Relaxed structures from a DFT study of Cd on Si's site in SiO2 (P3221)

They can include metastable forms and reference structures, such as a clean host or a free molecule. Learned potentials proposed many of the starting structures, and made any amorphous part.

A periodic cell (CdO96Si47, charge -2), relaxed in DD-r2SCAN (41.7% exact exchange):
144
Lattice="-12.2604 4.2471 0 -2.4521 -12.7414 0 7.3562 4.2471 10.7833" pbc="T T T"
Si -5.976 -10.476 0.016
Cd -13.331 -6.079 0.012
Si -1.17 -2.02 0.003
Si -8.409 -6.295 0.066
O -6.924 -6.017 0.607
O -2.202 -5.937 0.577
O -11.373 -5.693 0.605
O -7.089 2.516 0.622
O -4.552 -10.287 0.683
O -9.582 -1.797 0.692
O -4.657 -1.797 0.672
O -12.002 2.44 0.661
O -12.025 -2.539 1.124
O -7.107 -2.485 1.105
O -2.206 -2.471 1.147
O -9.527 1.77 1.115
O -4.616 1.842 1.115
O -4.545 -6.728 1.167
O -9.225 -6.81 1.342
O -2.163 -11.182 1.579
Si -1.225 -6.524 1.707
Si -5.99 -6.512 1.805
Si -10.745 -6.43 1.803
Si -3.645 -2.286 1.816
Si -8.524 -2.242 1.802
Si -10.958 2.007 1.784
Si -6.061 2.051 1.754
Si -3.614 -10.801 1.914
O -11.488 -7.772 2.333
O -1.765 -7.863 2.385
O -6.555 0.677 2.408
O -6.524 -7.87 2.456
O -4.126 -3.664 2.472
O -8.973 -3.603 2.495
O -11.443 0.633 2.453
O -1.956 0.67 2.509
O -1.075 -5.39 2.854
O -8.388 -1.097 2.916
O 1.398 -1.102 2.894
O -5.979 3.156 2.91
O -3.674 -9.604 3.023
O -5.958 -5.407 2.968
O -3.625 -1.213 3.003
O -10.659 -5.502 3.138
Si -0.145 -4.29 3.541
Si -9.948 4.328 3.469
Si -7.476 -8.496 3.583
Si -2.647 -8.512 3.552
Si -5.05 -4.274 3.633
Si -7.446 0.022 3.566
Si -9.822 -4.273 3.677
Si -2.738 -0.054 3.664
O -3.484 -7.323 4.217
O -1.051 -3.154 4.21
O -8.364 -7.362 4.27
O -10.764 -3.159 4.325
O -5.965 -3.136 4.277
O -8.358 1.138 4.251
O 1.409 1.125 4.266
O -3.674 0.995 4.42
O -8.986 3.659 4.574
O -1.682 -9.128 4.684
O 0.758 -4.947 4.689
O -1.726 -0.694 4.73
O -6.483 -0.632 4.661
O -4.118 3.551 4.71
O -4.155 -4.907 4.801
O -8.824 -4.825 4.803
Si -8.499 2.339 5.304
Si -3.605 -6.28 5.409
Si 1.316 -6.254 5.417
Si -8.447 -6.25 5.416
Si -6.049 -1.986 5.399
Si -1.169 -2.047 5.363
Si 1.277 2.261 5.368
Si -3.675 2.21 5.457
O 0.254 -1.762 6.029
O -7.077 2.676 5.956
O -7.02 -6.102 6.102
O -2.187 -6.004 6.092
O -4.624 -1.806 6.096
O -9.57 -1.668 6.142
O -2.235 2.419 6.114
O 2.692 2.516 6.072
O 2.727 -2.362 6.442
O -4.598 -6.915 6.491
O 0.265 -6.762 6.511
O -2.168 -2.579 6.484
O -7.133 -2.377 6.491
O 0.244 1.784 6.501
O -7.09 6.051 6.499
O -4.706 1.838 6.615
Si -6.007 -6.664 7.204
Si -1.143 -6.488 7.204
Si -3.587 -2.359 7.197
Si 1.311 -2.185 7.157
Si -1.17 1.969 7.223
Si 3.744 2.043 7.177
Si -6.189 2.08 7.15
Si -8.511 -2.155 7.261
O -6.865 0.731 7.622
O -4.042 -3.772 7.769
O 0.827 -3.549 7.837
O -4.155 4.725 7.815
O -1.662 -7.844 7.87
O 3.237 -7.8 7.852
O -1.622 0.598 7.905
O 3.263 0.683 7.867
O -0.975 -5.366 8.328
O -3.411 -1.244 8.333
O 1.387 -1.047 8.281
O -1.051 3.118 8.342
O 3.851 3.17 8.304
O -5.825 -5.624 8.369
O 3.806 -5.314 8.424
O -6.117 3.122 8.365
Si -5.097 -4.286 8.906
Si 2.337 -8.468 8.985
Si -0.055 -4.235 8.988
Si 4.637 -4.031 8.966
Si -2.539 -0.107 9.037
Si 2.288 0.068 8.983
Si -5.095 4.176 8.995
Si -0.157 4.271 8.997
O -6.138 -3.2 9.221
O 3.592 -2.867 9.437
O 1.345 1.224 9.566
O -1.079 5.413 9.62
O 1.407 -7.373 9.676
O -1 -3.167 9.697
O -3.464 1.04 9.65
O -5.962 5.342 9.658
O 0.91 -4.871 10.091
O -4.162 -4.829 10.129
O -4.163 3.501 10.101
O 5.684 3.574 10.105
O -1.559 -0.7 10.154
O 3.131 -0.505 10.217
O -6.666 0.021 10.155
O 0.759 3.662 10.166
Si 3.7 -1.925 10.729
Si -3.639 2.148 10.779
Si 1.268 2.274 10.771
Si -1.183 6.553 10.753

A periodic cell (CdO96Si47), relaxed in r2SCAN:
144
Lattice="-12.2978 4.2601 0 -2.4596 -12.7802 0 7.3787 4.2601 10.8319" pbc="T T T"
Si -8.516 2.306 0.003
Si -5.943 -10.534 0.061
Si -8.896 -6.336 0.081
O -4.422 -10.381 0.618
O -7.015 2.493 0.593
O -10.428 -6.48 0.682
O -9.601 -1.781 0.655
O -4.658 -1.726 0.664
O -11.985 2.442 0.67
O -2.526 -6.047 0.786
O -5.126 -6.637 0.855
O -12.196 -2.334 0.962
O -7.123 -2.552 1.095
O -2.186 -2.537 1.096
O -7.775 -6.22 1.22
O -9.48 1.832 1.219
O -4.517 1.813 1.238
O -1.791 -11.299 1.426
O -13.011 -6.033 1.471
Si -1.296 -6.424 1.75
Si -3.379 -10.785 1.796
Si -8.556 -2.281 1.784
Si -3.611 -2.236 1.788
Si -10.964 1.983 1.83
Si -6.027 2.02 1.786
Si -11.451 -6.524 1.95
Si -6.331 -6.521 1.904
O -9.125 -3.654 2.414
O -6.581 0.65 2.436
O -1.507 -7.801 2.539
O -4.17 -3.575 2.488
O -11.43 0.57 2.455
O -1.512 0.645 2.461
O -11.522 -7.989 2.572
O -6.459 -7.947 2.647
O -3.363 -9.601 2.875
O -1.166 -5.26 2.865
O -8.415 -1.167 2.943
O -3.442 -1.087 2.915
O -6.024 3.16 2.936
O -11.011 -5.391 2.993
O -6.05 -5.35 2.974
O 1.315 -1.196 3.038
Si -2.491 -8.467 3.608
Si -10.035 -4.251 3.606
Si -5.095 -4.232 3.635
Si -0.163 -4.23 3.579
Si -7.505 0 3.592
Si -2.511 0.045 3.583
Si -7.543 -8.55 3.685
Si -10.051 4.181 3.716
O -3.472 -7.341 4.208
O -10.948 -3.096 4.247
O -1.045 -3.031 4.201
O -3.47 1.178 4.223
O -8.481 -7.365 4.251
O -6.039 -3.121 4.325
O -8.493 1.088 4.264
O 1.357 1.118 4.327
O -9.084 -4.871 4.745
O -6.529 -0.587 4.74
O -1.632 -9.12 4.805
O -4.134 -4.872 4.767
O 0.676 -4.898 4.787
O -1.621 -0.557 4.791
O -9.122 3.567 4.874
O -4.271 3.573 4.906
Si -3.587 -6.252 5.396
Si 1.263 -6.254 5.428
Si -8.512 -6.227 5.399
Si -1.097 -1.953 5.399
Si -6.087 -1.965 5.454
Si -8.564 2.174 5.462
Si -3.637 2.205 5.46
Si 1.326 2.278 5.455
O -7.037 -5.952 5.987
O -7.081 2.432 6.039
O 2.802 2.523 6.048
O -2.158 -5.987 6.1
O -4.616 -1.782 6.105
O -9.584 -1.712 6.062
O 0.353 -1.747 6.066
O -2.187 2.53 6.095
O -4.612 -6.84 6.491
O 0.285 -6.791 6.597
O 2.744 -2.59 6.639
O -2.104 -2.457 6.561
O -7.125 -2.348 6.617
O -4.627 1.609 6.601
O 0.31 1.818 6.622
O -7.021 6.067 6.597
Si -6.056 -6.543 7.138
Si -3.574 -2.356 7.193
Si -6.098 1.925 7.218
Si -1.158 2.045 7.237
Si 3.81 2.043 7.217
Si -1.161 -6.522 7.259
Si 1.303 -2.233 7.286
Si -8.585 -2.147 7.268
O -4.217 4.854 7.683
O -3.989 -3.78 7.794
O -1.699 0.635 7.822
O 3.277 0.657 7.835
O -1.718 -7.905 7.879
O 3.237 -7.826 7.875
O -6.696 0.596 7.896
O 0.675 -3.527 8.006
O -5.912 -5.52 8.359
O 3.668 -5.277 8.418
O -3.511 -1.231 8.423
O 1.374 -1.04 8.373
O -6.006 3.072 8.353
O -1.108 3.111 8.446
O 3.858 3.153 8.383
O -1.037 -5.443 8.455
Si -5.042 4.233 8.914
Si 2.357 -8.506 9.04
Si -5.05 -4.281 8.961
Si -2.53 -0.047 8.998
Si 2.285 0.134 8.993
Si 4.529 -4.065 9.087
Si -0.189 4.292 9.064
Si -0.155 -4.291 9.159
O -5.987 -3.105 9.39
O 3.55 -2.812 9.451
O 1.338 1.315 9.551
O -5.939 5.334 9.668
O -1.14 5.432 9.678
O 1.411 -7.414 9.751
O -3.555 0.955 9.762
O -1.189 -3.295 9.917
O -3.973 3.593 9.944
Cd -5.313 -1.249 9.991
O -1.521 -0.692 10.072
O 5.775 3.598 10.148
O 0.887 -4.896 10.24
O -4.126 -4.848 10.187
O 3.155 -0.383 10.25
O 0.731 3.73 10.269
O 5.304 -4.404 10.42
Si 3.488 -1.877 10.772
Si 6.255 2.213 10.81
Si -3.639 2.258 10.761
Si 1.275 2.317 10.822

A periodic cell (CdO96Si47, charge -2), relaxed in r2SCAN:
144
Lattice="-12.2978 4.2601 0 -2.4596 -12.7802 0 7.3787 4.2601 10.8319" pbc="T T T"
Si -5.989 -10.497 0.02
Cd -13.373 -6.104 0.01
Si -1.163 -2.015 0.002
Si -8.438 -6.303 0.063
O -6.929 -6.033 0.588
O -2.189 -5.937 0.576
O -11.402 -5.686 0.601
O -12.006 2.453 0.641
O -7.085 2.546 0.604
O -4.539 -10.311 0.667
O -9.578 -1.79 0.667
O -4.639 -1.782 0.654
O -7.095 -2.503 1.137
O -9.524 1.765 1.146
O -4.607 1.841 1.149
O -4.539 -6.765 1.187
O -12.035 -2.541 1.151
O -2.182 -2.488 1.175
O -9.245 -6.832 1.361
O -2.147 -11.265 1.588
Si -1.22 -6.55 1.722
Si -6.007 -6.546 1.809
Si -10.786 -6.449 1.811
Si -8.542 -2.261 1.809
Si -3.647 -2.302 1.823
Si -10.981 2.001 1.796
Si -6.077 2.053 1.764
Si -3.612 -10.86 1.914
O -11.53 -7.815 2.325
O -6.548 -7.925 2.448
O -1.763 -7.917 2.379
O -11.479 0.607 2.448
O -6.587 0.655 2.394
O -4.141 -3.705 2.452
O -9.006 -3.646 2.48
O -1.968 0.632 2.486
O -1.098 -5.425 2.902
O 1.386 -1.124 2.935
O -6.024 3.151 2.95
O -5.999 -5.442 2.995
O -3.657 -1.24 3.043
O -8.438 -1.12 2.953
O -3.685 -9.666 3.051
O -10.723 -5.529 3.174
Si -9.989 4.343 3.489
Si -7.513 -8.518 3.603
Si -2.66 -8.545 3.567
Si -5.074 -4.291 3.641
Si -0.158 -4.297 3.564
Si -7.484 0.023 3.581
Si -9.871 -4.28 3.69
Si -2.76 -0.054 3.678
O -3.521 -7.339 4.208
O -1.082 -3.136 4.202
O -8.411 1.157 4.249
O -8.412 -7.36 4.269
O -10.821 -3.134 4.311
O -6 -3.132 4.269
O 1.387 1.143 4.275
O -3.71 1.025 4.404
O -9.011 3.703 4.621
O -1.685 -9.126 4.732
O -6.506 -0.607 4.7
O -4.166 -4.901 4.832
O 0.748 -4.919 4.75
O -8.868 -4.807 4.847
O -1.744 -0.661 4.782
O -4.136 3.597 4.758
Si -8.519 2.356 5.332
Si -8.467 -6.251 5.441
Si -3.608 -6.296 5.425
Si 1.326 -6.256 5.444
Si -6.062 -1.986 5.417
Si -1.173 -2.039 5.389
Si 1.291 2.28 5.4
Si -3.679 2.228 5.478
O 0.277 -1.754 6.032
O -7.069 2.684 5.967
O -7.01 -6.095 6.1
O -2.164 -6.021 6.089
O -4.613 -1.801 6.1
O -9.57 -1.657 6.149
O -2.211 2.436 6.109
O 2.735 2.538 6.081
O -4.586 -6.944 6.537
O -2.15 -2.6 6.538
O -7.13 -2.407 6.535
O 2.758 -2.375 6.497
O 0.297 -6.797 6.566
O 0.277 1.787 6.564
O -7.077 6.061 6.56
O -4.689 1.826 6.667
Si -6.021 -6.688 7.23
Si -1.14 -6.522 7.233
Si -3.596 -2.377 7.231
Si 1.315 -2.2 7.189
Si 3.767 2.038 7.215
Si -6.195 2.069 7.183
Si -8.527 -2.174 7.295
Si -1.169 1.969 7.255
O -6.883 0.701 7.636
O -4.067 -3.807 7.791
O -4.181 4.719 7.816
O -1.671 -7.901 7.881
O 3.237 -7.851 7.864
O 0.82 -3.587 7.851
O -1.636 0.576 7.913
O 3.269 0.652 7.878
O 1.361 -1.065 8.34
O -5.866 -5.663 8.432
O -1.004 -5.402 8.386
O -3.447 -1.262 8.394
O -6.15 3.111 8.421
O -1.086 3.116 8.402
O 3.842 3.156 8.376
O 3.809 -5.351 8.485
Si -5.136 -4.299 8.949
Si 2.333 -8.494 9.031
Si -0.073 -4.249 9.03
Si 4.658 -4.052 9.009
Si 2.286 0.064 9.023
Si -5.12 4.193 9.029
Si -0.169 4.284 9.037
Si -2.561 -0.103 9.076
O -6.2 -3.207 9.243
O 3.598 -2.874 9.47
O 1.337 1.241 9.595
O -1.097 5.449 9.644
O 1.387 -7.379 9.702
O -1.036 -3.161 9.719
O -3.499 1.063 9.67
O -6.002 5.379 9.675
O 0.905 -4.858 10.16
O -4.189 -4.816 10.196
O -1.561 -0.668 10.213
O -6.663 0.04 10.209
O -4.171 3.55 10.161
O 5.705 3.618 10.178
O 0.756 3.696 10.23
O 3.141 -0.493 10.276
Si 3.72 -1.929 10.779
Si -3.642 2.173 10.824
Si 1.283 2.291 10.821
Si -1.181 6.588 10.802

A periodic cell (CdO96Si47), relaxed in HSEsol:
144
Lattice="-12.3311 4.2716 0 -2.4662 -12.8149 0 7.3987 4.2716 10.8366" pbc="T T T"
Si -8.533 2.289 0.009
Si -5.936 -10.579 0.074
Si -8.922 -6.385 0.1
O -4.425 -10.411 0.64
O -7.044 2.467 0.611
O -10.452 -6.528 0.686
O -9.679 -1.792 0.682
O -4.708 -1.745 0.703
O -12.051 2.429 0.69
O -5.205 -6.645 0.819
O -2.601 -6.133 0.848
O -12.286 -2.294 0.904
O -2.228 -2.551 1.052
O -7.19 -2.547 1.061
O -7.824 -6.217 1.25
O -4.528 1.837 1.234
O -9.532 1.876 1.209
O -1.772 -11.271 1.437
O -13.033 -6.049 1.434
Si -3.356 -10.771 1.801
Si -1.311 -6.427 1.75
Si -8.598 -2.263 1.78
Si -3.616 -2.22 1.788
Si -11.006 2.01 1.831
Si -6.03 2.042 1.79
Si -11.484 -6.526 1.94
Si -6.369 -6.503 1.903
O -9.147 -3.617 2.447
O -4.159 -3.525 2.545
O -11.443 0.609 2.486
O -6.569 0.694 2.481
O -1.462 0.715 2.506
O -11.573 -7.967 2.596
O -1.437 -7.781 2.589
O -6.477 -7.904 2.68
O -3.327 -9.554 2.83
O -1.16 -5.225 2.813
O -11.029 -5.376 2.948
O -6.042 -5.314 2.929
O -8.416 -1.126 2.899
O -3.383 -1.042 2.859
O -6.011 3.211 2.898
O 1.308 -1.161 3.009
Si -2.449 -8.468 3.613
Si -10.055 -4.267 3.601
Si -5.099 -4.228 3.641
Si -0.153 -4.24 3.572
Si -7.511 0.01 3.591
Si -2.468 0.061 3.578
Si -7.545 -8.563 3.685
Si 2.239 -0.068 3.711
O -3.419 -7.35 4.223
O -1.023 -3.065 4.237
O -3.439 1.155 4.248
O -8.491 -7.422 4.301
O -10.965 -3.149 4.292
O -8.503 1.073 4.281
O -6.05 -3.149 4.358
O 1.353 1.106 4.35
O 0.671 -4.964 4.746
O -9.103 -4.927 4.704
O -6.555 -0.62 4.722
O -1.635 -9.175 4.8
O -4.153 -4.906 4.752
O -1.587 -0.582 4.76
O -9.176 3.546 4.846
O -4.259 3.55 4.866
Si -8.548 -6.256 5.407
Si -3.606 -6.27 5.398
Si 1.241 -6.296 5.434
Si -1.099 -1.966 5.405
Si -6.128 -1.981 5.461
Si -8.611 2.172 5.453
Si -3.658 2.192 5.458
Si 1.301 2.263 5.468
O -7.09 -5.961 6.011
O -7.141 2.46 6.033
O -4.677 -1.792 6.138
O 0.326 -1.765 6.108
O -9.665 -1.722 6.101
O -2.242 2.518 6.149
O 2.761 2.499 6.084
O -2.215 -5.982 6.152
O -4.667 -6.873 6.438
O -2.149 -2.424 6.536
O 0.228 -6.804 6.576
O 2.726 -2.596 6.623
O -7.191 -2.34 6.6
O -4.694 1.612 6.554
O 0.259 1.815 6.606
O -7.075 6.112 6.587
Si -6.08 -6.554 7.124
Si -3.602 -2.346 7.192
Si -6.144 1.949 7.188
Si 3.804 2.065 7.228
Si -1.187 -6.514 7.275
Si 1.308 -2.229 7.301
Si -8.634 -2.138 7.275
Si -1.186 2.046 7.26
O -4.236 4.893 7.685
O -3.978 -3.773 7.793
O -1.74 -7.882 7.913
O 3.245 -7.818 7.904
O -6.753 0.638 7.873
O -1.719 0.652 7.875
O 3.319 0.69 7.888
O 0.687 -3.497 8.059
O -5.876 -5.534 8.329
O -6.013 3.095 8.309
O -1.009 -5.431 8.449
O 3.692 -5.276 8.411
O -3.537 -1.228 8.418
O 1.426 -1.023 8.356
O -1.086 3.125 8.443
O 3.866 3.201 8.358
Si -5.035 4.221 8.895
Si 2.38 -8.539 9.044
Si -5.015 -4.315 8.95
Si -2.543 -0.076 9.021
Si 2.325 0.129 9.015
Si 4.546 -4.065 9.074
Si -0.18 4.295 9.078
Si -0.126 -4.307 9.183
O -5.947 -3.159 9.42
O 3.556 -2.844 9.478
O 1.37 1.287 9.588
O -5.913 5.283 9.709
O -1.139 5.393 9.735
O 1.46 -7.476 9.812
O -3.554 0.898 9.823
O -3.949 3.53 9.861
O -1.148 -3.351 9.99
Cd -5.35 -1.291 9.959
O -4.082 -4.906 10.146
O -1.533 -0.766 10.053
O 5.813 3.539 10.094
O 0.927 -4.953 10.218
O 0.759 3.711 10.247
O 3.187 -0.417 10.256
O 5.357 -4.415 10.374
Si 3.469 -1.911 10.789
Si -3.665 2.239 10.752
Si 6.269 2.179 10.804
Si 1.271 2.306 10.83

A periodic cell (CdO96Si47, charge -1, net moment 1 μB), relaxed in HSEsol:
144
Lattice="-12.3311 4.2716 0 -2.4662 -12.8149 0 7.3987 4.2716 10.8366" pbc="T T T"
Si -6.147 -10.56 0.006
Si -3.594 -6.295 0.04
Si -8.591 2.226 0.022
Si -10.996 -1.99 0.05
Si -8.645 -6.229 0.16
O -12.055 -6.257 0.542
O -9.523 -1.73 0.611
O -4.526 -1.705 0.588
O -12.041 2.498 0.631
O -4.704 -10.293 0.66
O -7.164 -6.008 0.75
O -2.162 -6.044 0.726
O -7.16 2.503 0.695
O -2.236 -11.057 1.114
O -2.146 -2.521 1.12
O -6.991 -2.289 1.075
O -9.62 1.714 1.148
O -4.666 -6.744 1.15
O -11.993 -2.427 1.248
O -4.691 1.77 1.16
O -9.651 -6.753 1.292
Si -8.466 -2.293 1.727
Si -3.656 -10.759 1.79
Si -11.186 -6.743 1.839
Si -6.099 -6.503 1.836
Si -3.585 -2.235 1.779
Si -11.072 1.943 1.797
Si -6.129 2.023 1.829
Si -1.127 -6.488 1.89
O -8.8 -3.741 2.207
O -9.189 4.563 2.258
O 0.71 -3.707 2.406
O -4.156 -3.585 2.442
O -6.576 -7.895 2.489
O -1.603 -7.902 2.479
O -6.638 0.664 2.501
O -1.686 0.697 2.488
O -3.539 -9.6 2.896
O -8.46 -1.175 2.916
O -3.498 -1.116 2.932
O -5.965 -5.403 2.996
O -1.125 -5.366 3.044
O 1.297 -1.295 3.026
O -6.004 3.163 2.959
O -11.44 -5.881 3.112
Cd -10.479 -4.086 3.325
Si -2.544 -8.551 3.605
Si -7.53 -8.532 3.61
Si -5.042 -4.249 3.615
Si -7.573 -0.045 3.606
Si -2.621 0.041 3.615
Si -10.047 4.135 3.556
Si -0.19 -4.202 3.656
O -8.469 -7.384 4.246
O -1.14 -3.012 4.197
O 1.362 0.993 4.233
O -3.586 1.163 4.242
O -3.428 -7.393 4.287
O -5.974 -3.151 4.311
O -8.519 1.05 4.306
O 0.727 -7.154 4.497
O -1.693 -9.294 4.733
O -4.095 -4.899 4.743
O -6.611 -0.654 4.746
O -9.09 3.558 4.722
O -1.729 -0.562 4.809
O -4.161 3.648 4.784
O 0.731 -4.615 4.909
O -8.962 -4.831 4.987
Si -3.54 -6.25 5.407
Si -6.129 -2.016 5.437
Si -1.215 -1.961 5.414
Si 1.3 2.143 5.353
Si -8.625 2.195 5.426
Si -3.659 2.257 5.42
Si -8.479 -6.338 5.453
Si 1.142 -6.071 5.53
O -9.63 -1.727 6.002
O -7.007 -6.217 6.052
O -2.12 -5.903 6.067
O -4.712 -1.747 6.143
O 0.212 -1.729 6.112
O 2.711 2.388 6.081
O -7.193 2.467 6.111
O -2.223 2.464 6.101
O -7.187 -2.493 6.547
O -2.242 -2.485 6.54
O 0.248 1.677 6.495
O -4.702 1.758 6.534
O -4.529 -6.79 6.567
O 2.661 -2.535 6.564
O -7.097 6.108 6.565
O 0.34 -6.325 6.923
Si -5.982 -6.621 7.22
Si -8.645 -2.214 7.169
Si 1.235 -2.234 7.246
Si -6.128 2.009 7.223
Si -1.149 1.999 7.213
Si 3.764 2.007 7.216
Si -1.202 -6.32 7.323
Si -3.658 -2.231 7.255
O -1.698 -7.753 7.842
O 3.179 -7.846 7.865
O -4.156 -3.601 7.929
O -6.61 0.646 7.909
O 3.371 0.611 7.902
O -4.024 4.835 7.908
O 0.659 -3.542 7.973
O -1.674 0.686 7.976
O -5.967 -5.46 8.322
O 3.806 -5.357 8.321
O -5.988 3.159 8.341
O -0.981 3.176 8.297
O 3.827 3.159 8.336
O -3.532 -1.096 8.384
O 1.424 -1.084 8.359
O -1.328 -5.237 8.51
Si 2.292 -8.532 9.014
Si -5.094 -4.312 9.025
Si -7.547 -0.028 9.028
Si 2.396 -0.001 9.029
Si -5.034 4.255 9.026
Si -0.086 4.32 8.978
Si -0.26 -4.198 9.123
Si -2.627 0.025 9.096
O -5.963 5.418 9.631
O 1.361 -7.442 9.731
O -6.129 -3.259 9.653
O -3.589 1.138 9.746
O 1.502 1.167 9.664
O -1.058 5.357 9.727
O 3.902 -3.173 9.756
O -1.136 -3.082 9.85
O 0.96 3.699 10.026
O -6.604 -0.733 10.117
O 5.717 3.613 10.125
O -4.179 -4.964 10.171
O 0.715 -4.933 10.174
O 3.309 -0.666 10.174
O -4.164 3.628 10.216
O -1.735 -0.615 10.261
Si -6.131 -2.115 10.788
Si 6.251 2.255 10.795
Si 1.427 2.35 10.756

A periodic cell (CdO96Si47, charge -2), relaxed in HSEsol:
144
Lattice="-12.3311 4.2716 0 -2.4662 -12.8149 0 7.3987 4.2716 10.8366" pbc="T T T"
Si -6.013 -10.541 0.016
Cd -13.413 -6.119 0.014
Si -1.181 -2.034 0.004
Si -8.46 -6.335 0.068
O -6.968 -6.048 0.609
O -2.217 -5.97 0.579
O -11.444 -5.741 0.585
O -7.136 2.53 0.628
O -4.583 -10.343 0.687
O -9.643 -1.803 0.697
O -4.691 -1.805 0.68
O -12.079 2.461 0.67
O -12.099 -2.56 1.124
O -7.155 -2.505 1.106
O -9.589 1.777 1.114
O -4.648 1.848 1.117
O -4.574 -6.77 1.17
O -2.225 -2.486 1.15
O -9.279 -6.848 1.354
O -2.174 -11.244 1.583
Si -1.232 -6.559 1.713
Si -10.813 -6.465 1.802
Si -6.026 -6.545 1.811
Si -8.576 -2.251 1.809
Si -3.669 -2.293 1.827
Si -11.023 2.023 1.792
Si -6.097 2.066 1.762
Si -3.633 -10.854 1.922
O -11.548 -7.816 2.347
O -1.766 -7.904 2.402
O -6.586 0.684 2.425
O -6.556 -7.911 2.47
O -4.144 -3.68 2.489
O -9.022 -3.619 2.51
O -11.502 0.641 2.467
O -1.963 0.684 2.526
O -1.078 -5.413 2.859
O -8.436 -1.096 2.924
O 1.407 -1.103 2.906
O -6.013 3.181 2.919
O -3.696 -9.648 3.033
O -5.992 -5.431 2.978
O -3.644 -1.21 3.015
O -10.732 -5.523 3.139
Si -9.998 4.35 3.487
Si -2.656 -8.56 3.569
Si -7.512 -8.546 3.599
Si -0.138 -4.315 3.555
Si -7.485 0.021 3.583
Si -9.88 -4.299 3.69
Si -5.076 -4.298 3.652
Si -2.745 -0.053 3.683
O -3.499 -7.369 4.242
O -1.053 -3.18 4.234
O -8.41 -7.415 4.296
O -6.002 -3.162 4.303
O -8.407 1.135 4.277
O 1.419 1.122 4.289
O -10.828 -3.185 4.35
O -3.692 0.988 4.454
O -9.031 3.673 4.595
O -1.685 -9.186 4.702
O 0.77 -4.98 4.705
O -1.724 -0.702 4.746
O -6.517 -0.641 4.681
O -4.133 3.564 4.724
O -8.875 -4.861 4.818
O -4.176 -4.937 4.823
Si -8.551 2.344 5.333
Si -8.5 -6.291 5.441
Si -3.63 -6.319 5.438
Si 1.32 -6.295 5.442
Si -1.176 -2.064 5.389
Si -6.088 -2.002 5.426
Si 1.282 2.268 5.393
Si -3.696 2.218 5.485
O -7.124 2.686 5.993
O -7.071 -6.127 6.138
O -2.21 -6.033 6.132
O -4.657 -1.813 6.127
O 0.25 -1.771 6.065
O -2.251 2.436 6.149
O 2.701 2.532 6.105
O -9.632 -1.676 6.176
O -4.637 -6.958 6.516
O 0.257 -6.802 6.536
O -2.188 -2.597 6.509
O -7.181 -2.394 6.522
O 2.736 -2.384 6.472
O 0.239 1.789 6.527
O -7.139 6.08 6.525
O -4.736 1.852 6.649
Si -6.047 -6.692 7.241
Si -1.153 -6.52 7.24
Si -3.611 -2.368 7.23
Si 1.316 -2.195 7.194
Si -6.225 2.093 7.192
Si 3.763 2.059 7.212
Si -8.563 -2.162 7.298
Si -1.177 1.984 7.259
O -6.888 0.731 7.675
O -4.059 -3.789 7.811
O -1.663 -7.886 7.913
O 3.262 -7.841 7.895
O 0.836 -3.565 7.883
O -1.624 0.607 7.95
O 3.289 0.691 7.911
O -4.178 4.761 7.857
O 1.398 -1.046 8.319
O 3.874 3.197 8.339
O -5.854 -5.647 8.41
O -0.98 -5.39 8.367
O -3.429 -1.241 8.366
O -6.153 3.148 8.406
O -1.053 3.142 8.379
O 3.827 -5.337 8.462
Si 2.355 -8.517 9.029
Si -5.12 -4.304 8.953
Si -0.052 -4.259 9.036
Si 4.669 -4.057 9.02
Si 2.307 0.069 9.029
Si -5.121 4.201 9.039
Si -0.151 4.296 9.042
Si -2.55 -0.107 9.081
O -6.17 -3.216 9.276
O 3.614 -2.883 9.478
O 1.353 1.226 9.614
O 1.414 -7.423 9.727
O -3.486 1.04 9.699
O -5.996 5.367 9.713
O -1.085 5.437 9.669
O -1.008 -3.193 9.752
O 0.92 -4.903 10.139
O -4.181 3.518 10.146
O -4.176 -4.858 10.177
O -1.566 -0.708 10.202
O -6.718 0.01 10.232
O 5.722 3.591 10.151
O 0.768 3.681 10.215
O 3.152 -0.51 10.269
Si 3.72 -1.94 10.78
Si -3.662 2.157 10.83
Si 1.272 2.283 10.824
Si -1.192 6.587 10.804
